Relaxed crystal structures

HoAl3 (R-3m), relaxed in PBE:
{"group": "R-3m", "cell": {"a": 6.158, "c": 21.147}, "sites": [["Ho", "3a", 0, 0, 0], ["Ho", "6c", 0, 0, 0.2184], ["Al", "9e", 0.5, 0, 0], ["Al", "18h", 0.1482, 0.8518, 0.5564]]}

HoAl (Pbcm), relaxed in PBE:
{"group": "Pbcm", "cell": {"a": 5.827, "b": 11.371, "c": 5.597}, "sites": [["Ho", "4d", 0.6015, 0.3316, 0.25], ["Ho", "4d", 0.1612, 0.5162, 0.25], ["Al", "4c", 0.0696, 0.25, 0], ["Al", "4d", 0.3399, 0.0978, 0.25]]}

HoAl3 (Pm-3m), relaxed in PBE:
{"group": "Pm-3m", "cell": {"a": 4.242}, "sites": [["Ho", "1a", 0, 0, 0], ["Al", "3c", 0, 0.5, 0.5]]}

HoAl3 (P63/mmc), relaxed in PBE:
{"group": "P6_3/mmc", "cell": {"a": 6.239, "c": 4.623}, "sites": [["Ho", "2c", "1/3", "2/3", 0.25], ["Al", "6h", 0.8524, 0.7048, 0.25]]}

HoAl4 (Imma), relaxed in PBE:
{"group": "Imma", "cell": {"a": 4.419, "b": 6.227, "c": 13.737}, "sites": [["Ho", "4e", 0, 0.25, 0.1115], ["Al", "4e", 0, 0.25, 0.8877], ["Al", "4b", 0, 0, 0.5], ["Al", "8h", 0, 0.9671, 0.302]]}

Ho3Al11 (Immm), relaxed in PBE:
{"group": "Immm", "cell": {"a": 4.349, "b": 9.87, "c": 12.634}, "sites": [["Ho", "2a", 0, 0, 0], ["Ho", "4i", 0, 0, 0.3131], ["Al", "2d", 0.5, 0, 0.5], ["Al", "4h", 0, 0.2029, 0.5], ["Al", "8l", 0, 0.37, 0.3375], ["Al", "8l", 0, 0.2759, 0.1365]]}

Ho2Al7 (C2/m), relaxed in PBE:
{"group": "C2/m", "cell": {"a": 10.433, "b": 4.241, "c": 8.487, "beta": 111.92}, "sites": [["Ho", "4i", 0.4972, 0, 0.7355], ["Al", "2a", 0, 0, 0], ["Al", "4i", 0.1346, 0, 0.5558], ["Al", "4i", 0.7439, 0, 0.0972], ["Al", "4i", 0.7759, 0, 0.7009]]}

Sc2Al7 (C2/m), relaxed in PBE:
{"group": "C2/m", "cell": {"a": 10.002, "b": 4.124, "c": 8.451, "beta": 110.83}, "sites": [["Sc", "4i", 0.5, 0, 0.7386], ["Al", "2a", 0, 0, 0], ["Al", "4i", 0.1368, 0, 0.5529], ["Al", "4i", 0.7414, 0, 0.0976], ["Al", "4i", 0.7805, 0, 0.7084]]}

Ho3Al10 (Immm), relaxed in PBE:
{"group": "Immm", "cell": {"a": 4.219, "b": 9.624, "c": 12.499}, "sites": [["Ho", "2a", 0, 0, 0], ["Ho", "4i", 0, 0, 0.3477], ["Al", "4g", 0, 0.3678, 0], ["Al", "4j", 0.5, 0, 0.174], ["Al", "4h", 0, 0.2845, 0.5], ["Al", "8l", 0, 0.2358, 0.1823]]}

Ho3Al2 (P42/mnm), relaxed in PBE:
{"group": "P4_2/mnm", "cell": {"a": 8.193, "c": 7.559}, "sites": [["Ho", "4f", 0.35, 0.35, 0], ["Ho", "4g", 0.2019, 0.7981, 0], ["Ho", "4d", 0, 0.5, 0.25], ["Al", "8j", 0.1193, 0.1193, 0.1953]]}
